Relaxed surfaces of GaTi6C5Sb (P-6m2)

Miller indices refer to the conventional cell with roughly a = 3.1 Å, c = 38.6 Å. A slab's termination, or an adsorbate's site, needn't be the most stable one. Unless it was free, the lattice is the bulk crystal's, which may come from another functional.

A (0001) slab (10 C, 2 Ga, 2 Sb and 12 Ti atoms), relaxed in r2SCAN with the first 21 atoms held:
26
Lattice="3.0976 0 0 -1.5488 2.6826 0 0 0 51.0728" pbc="T T F"
Ti 0 1.788 12.78
C 1.549 0.894 13.839
Ti 0 0 15.198
C 0 1.788 16.363
Ti 1.549 0.894 17.634
C 0 0 18.854
Ti 0 1.788 20.075
C 1.549 0.894 21.344
Ti 0 0 22.509
C 0 1.788 23.873
Ti 1.549 0.894 24.924
Ga 0 0 27.099
Ti 1.549 0.894 29.273
C 0 1.788 30.324
Ti 0 0 31.689
C 1.549 0.894 32.853
Ti 0 1.788 34.122
C 0 0 35.343
Ti 1.549 0.894 36.563
C 0 1.788 37.834
Ti 0 0 38.999
Ga 0 0 7.585
Sb 0 0 10.504
C 1.549 0.894 40.359
Ti 0 1.788 41.414
Sb 0 0 43.76

A (10-13) slab (40 C, 8 Ga, 8 Sb and 48 Ti atoms), relaxed in r2SCAN with the first 47 atoms held:
104
Lattice="3.0976 0 0 1.5488 40.3087 0 0 0 27.445" pbc="T T F"
Ti 1.549 26.506 11.546
C 1.549 35.363 11.525
C 3.098 4.21 11.566
C 1.549 9.27 11.684
Ti 3.098 23.958 11.939
C 3.098 32.707 11.896
Sb 3.098 15.218 11.983
Ti 1.549 2.891 12.209
Ti 3.098 7.846 12.306
C 1.549 30.088 12.275
Ti 1.549 12.78 12.399
Ga 3.098 18.28 12.607
Ti 3.098 36.214 12.611
C 3.098 27.469 12.654
C 3.098 1.376 12.813
C 1.549 6.472 12.939
C 1.549 24.817 13.027
Ti 1.549 33.669 13.005
C 3.098 11.564 13.064
Sb 3.098 21.341 13.231
Ti 3.098 31.106 13.395
Ti 1.549 0.167 13.479
Ti 3.098 5.097 13.571
Ti 1.549 10.054 13.669
Ti 1.549 28.535 13.784
Ga 1.549 38.166 13.921
C 1.549 3.675 14.194
Ti 3.098 25.97 14.174
C 3.098 34.827 14.154
C 3.098 8.734 14.312
C 1.549 32.171 14.525
Sb 1.549 14.683 14.612
Ti 1.549 23.422 14.567
Ti 3.098 2.355 14.838
Ti 1.549 7.31 14.935
C 3.098 29.552 14.904
Ti 3.098 12.245 15.028
Ga 1.549 17.744 15.236
Ti 1.549 35.679 15.24
C 1.549 26.933 15.283
C 1.549 0.84 15.442
C 3.098 5.936 15.568
Ti 3.098 33.133 15.634
C 1.549 11.029 15.693
C 3.098 24.281 15.655
Sb 1.549 20.806 15.86
Ti 1.549 30.57 16.024
Sb 3.098 22.782 7.449
Ti 1.549 11.036 8.633
Ga 3.098 20.02 8.661
Sb 1.549 15.591 8.751
Ti 1.549 29.661 8.753
C 3.098 9.791 9.033
Ti 3.098 26.928 9.068
C 3.098 36.203 9.086
Ti 1.549 24.418 9.313
C 1.549 33.244 9.509
C 3.098 30.537 9.597
Ti 1.549 8.349 9.831
Ti 3.098 13.381 9.772
C 1.549 27.991 9.928
Ti 1.549 36.808 9.98
Ga 1.549 18.15 10.073
C 1.549 1.676 10.326
C 3.098 6.99 10.31
Ti 3.098 34.27 10.254
C 1.549 12.107 10.407
C 3.098 25.358 10.372
Sb 1.549 21.936 10.51
Ti 3.098 0.712 10.829
Ti 1.549 31.747 10.778
Ti 1.549 5.614 11.047
Ti 3.098 10.629 11.092
Ti 3.098 29.087 11.224
Ga 3.098 38.696 11.425
Ti 1.549 4.556 16.147
Ti 1.549 39.937 16.104
Ti 3.098 9.514 16.364
Ti 3.098 27.915 16.397
Ga 3.098 37.644 16.538
C 3.098 3.178 16.807
C 1.549 34.266 16.792
C 1.549 8.136 16.94
Ti 1.549 25.414 16.913
Ti 3.098 22.895 17.244
C 3.098 31.646 17.276
Ti 1.549 1.811 17.393
Sb 3.098 14.188 17.436
Ti 3.098 6.776 17.455
C 1.549 29.109 17.607
Ti 1.549 11.672 17.69
C 3.098 26.431 17.675
Ti 3.098 35.219 17.802
C 3.098 0.368 18.096
C 1.549 23.525 18.132
Ti 1.549 32.73 18.132
C 1.549 5.418 18.19
C 3.098 10.654 18.165
Ti 3.098 29.978 18.46
Ti 3.098 4.082 18.659
Ti 3.098 39.412 18.662
Ga 1.549 37.178 18.93
C 1.549 2.653 19.473
Ti 3.098 1.423 19.869

A (10-12) slab (40 C, 8 Ga, 8 Sb and 48 Ti atoms), relaxed in r2SCAN with the first 45 atoms held:
104
Lattice="3.0976 0 0 0 39.8599 0 0 0 27.0069" pbc="T T F"
Ti 0 13.707 11.22
Ti 1.549 8.777 11.452
Sb 1.549 22.304 11.485
C 1.549 35.821 11.516
Ti 0 29.518 11.563
Ti 0 3.826 11.682
C 1.549 12.537 11.963
Ti 1.549 26.985 12.121
C 0 33.195 12.062
C 0 7.447 12.174
C 1.549 2.354 12.385
Ti 0 36.743 12.544
C 1.549 30.607 12.613
Ti 0 11.07 12.666
Ti 0 24.468 12.682
Ti 1.549 6.117 12.896
Ti 0 1.192 13.129
Ti 1.549 34.228 13.105
C 0 28.019 13.164
Sb 0 15.751 13.302
C 1.549 9.795 13.396
C 0 4.739 13.611
Ga 0 18.847 13.723
C 1.549 25.397 13.71
Ti 0 31.697 13.663
Ga 1.549 38.777 13.723
Ti 1.549 13.346 13.878
Ti 0 8.416 14.111
Sb 0 21.943 14.143
Ti 1.549 29.157 14.221
C 0 35.46 14.175
Ti 1.549 3.465 14.341
C 0 12.176 14.621
C 1.549 32.834 14.72
C 1.549 7.086 14.832
Ti 0 26.624 14.779
C 0 1.993 15.043
Ti 1.549 36.382 15.202
Ti 1.549 10.709 15.325
Ti 1.549 24.107 15.34
C 0 30.246 15.271
Ti 0 5.756 15.554
Ti 1.549 0.83 15.788
C 1.549 27.657 15.822
Ti 0 33.867 15.763
Sb 0 14.005 6.044
Ti 0 11.627 7.569
Sb 0 25.226 7.658
C 1.549 10.414 8.062
Ti 1.549 14.002 8.508
Ti 0 9.073 8.944
C 0 36.502 9.028
Ti 1.549 29.965 9.104
C 0 12.83 9.298
C 1.549 7.764 9.523
Ga 0 20.286 9.562
Ti 0 27.21 9.623
C 1.549 33.579 9.645
C 0 2.504 9.893
C 0 30.892 9.89
Ti 1.549 37.165 9.881
Ti 1.549 11.436 10.066
Ti 1.549 24.745 10.067
Sb 1.549 16.091 10.277
Ti 0 34.649 10.324
Ti 1.549 1.566 10.447
Ti 0 6.466 10.35
C 1.549 28.369 10.368
C 0 10.115 10.74
C 1.549 5.141 10.975
Ti 1.549 32.161 11.009
C 0 25.753 11.062
Ga 0 39.143 11.199
Ga 1.549 18.848 11.421
Ga 1.549 18.507 15.949
C 0 9.377 16.035
Sb 1.549 15.466 16.206
C 1.549 4.42 16.27
C 0 24.953 16.325
Ti 1.549 31.317 16.252
Ga 0 38.428 16.371
Ti 0 12.945 16.572
Ti 1.549 8.066 16.657
C 1.549 35.069 16.844
Ti 0 3.091 16.936
Ti 0 28.68 16.88
Sb 1.549 21.327 17.042
C 1.549 11.963 17.096
C 0 6.75 17.496
Ti 1.549 26.181 17.549
C 0 32.483 17.472
C 1.549 1.698 17.729
Ti 0 36.087 17.79
Ti 0 23.649 18.013
C 1.549 29.966 17.975
Ti 1.549 5.448 18.063
C 0 27.244 18.218
Ti 1.549 33.609 18.264
Ti 0 0.473 18.374
C 1.549 24.374 18.836
Ti 0 30.901 18.754
Ga 1.549 38.117 18.78
C 0 4.071 18.962
Ti 1.549 2.866 19.43

A (10-10) slab (40 C, 8 Ga, 8 Sb and 48 Ti atoms), relaxed in r2SCAN with the first 34 atoms held:
104
Lattice="3.0976 0 0 0 39.4972 0 0 0 24.5361" pbc="T T F"
Ti 1.549 2.174 10.927
C 1.549 5.754 10.927
Ti 1.549 9.465 10.927
C 1.549 13.26 10.927
C 1.549 26.238 10.927
Ti 1.549 30.032 10.927
C 1.549 33.743 10.927
Ti 1.549 37.323 10.927
Ga 0 0 11.821
Ti 0 4.59 11.821
C 0 8.245 11.821
Ti 0 11.9 11.821
Sb 0 16.624 11.821
Ga 0 19.749 11.821
Sb 0 22.873 11.821
Ti 0 27.597 11.821
C 0 31.252 11.821
Ti 0 34.907 11.821
C 1.549 3.226 12.715
Ti 1.549 7.023 12.715
C 1.549 10.735 12.715
Ti 1.549 14.318 12.715
Ti 1.549 25.179 12.715
C 1.549 28.762 12.715
Ti 1.549 32.474 12.715
C 1.549 36.271 12.715
Ti 0 2.174 13.609
C 0 5.754 13.609
Ti 0 9.465 13.609
C 0 13.26 13.609
C 0 26.238 13.609
Ti 0 30.032 13.609
C 0 33.743 13.609
Ti 0 37.323 13.609
Ti 1.549 14.137 7.343
Ti 1.549 25.36 7.343
C 1.549 3.06 7.6
Ti 1.549 6.907 7.6
C 1.549 10.658 7.602
C 1.549 28.839 7.602
Ti 1.549 32.59 7.6
C 1.549 36.437 7.6
Ti 0 2.12 8.225
C 0 5.826 8.203
C 0 13.293 8.211
C 0 26.204 8.211
C 0 33.671 8.203
Ti 0 37.377 8.225
Ti 0 9.583 8.319
Ti 0 29.914 8.319
Sb 1.549 16.537 8.545
Sb 1.549 22.96 8.545
Ti 1.549 4.46 9.093
C 1.549 8.203 9.106
Ti 1.549 11.892 9.138
Ti 1.549 27.605 9.138
C 1.549 31.294 9.106
Ti 1.549 35.037 9.093
Ga 1.549 0 9.327
Ga 1.549 19.749 9.46
C 0 3.232 10.045
C 0 10.72 10.041
Ti 0 14.332 10.002
Ti 0 25.166 10.002
C 0 28.777 10.041
C 0 36.265 10.045
Ti 0 6.996 10.083
Ti 0 32.501 10.083
Ga 1.549 19.749 14.155
Ga 1.549 0 14.484
Ti 1.549 4.577 14.463
C 1.549 8.229 14.513
Ti 1.549 11.928 14.458
Ti 1.549 27.57 14.458
C 1.549 31.268 14.513
Ti 1.549 34.92 14.463
Sb 1.549 16.718 14.67
Sb 1.549 22.779 14.67
C 0 3.219 15.417
Ti 0 7.034 15.441
C 0 10.801 15.413
Ti 0 14.379 15.446
Ti 0 25.118 15.446
C 0 28.696 15.413
Ti 0 32.463 15.441
C 0 36.278 15.417
Ti 1.549 2.092 16.22
Ti 1.549 9.403 16.204
Ti 1.549 30.094 16.204
Ti 1.549 37.405 16.22
C 1.549 5.64 16.344
C 1.549 13.25 16.341
Ga 0 19.749 16.326
C 1.549 26.247 16.341
C 1.549 33.857 16.344
C 0 8.389 16.94
C 0 31.108 16.94
Ga 0 0 17.008
Ti 0 4.552 16.986
Ti 0 12.051 16.952
Ti 0 27.446 16.952
Ti 0 34.945 16.986
Sb 0 17.238 17.446
Sb 0 22.259 17.446
